Relaxed crystal structures

ThNi (Pnma), relaxed in r2SCAN:
{"group": "Pnma", "cell": {"a": 14.637, "b": 4.254, "c": 5.628}, "sites": [["Th", "4c", 0.0873, 0.25, 0.168], ["Th", "4c", 0.3388, 0.25, 0.1595], ["Ni", "4c", 0.2899, 0.25, 0.6608], ["Ni", "4c", 0.5228, 0.25, 0.8471]]}

Th2Ni17 (R-3m), relaxed in r2SCAN:
{"group": "R-3m", "cell": {"a": 8.285, "c": 12.019}, "sites": [["Th", "6c", 0, 0, 0.3382], ["Ni", "6c", 0, 0, 0.0983], ["Ni", "9d", 0.5, 0, 0.5], ["Ni", "18f", 0.2905, 0, 0], ["Ni", "18h", 0.5005, 0.4995, 0.1556]]}
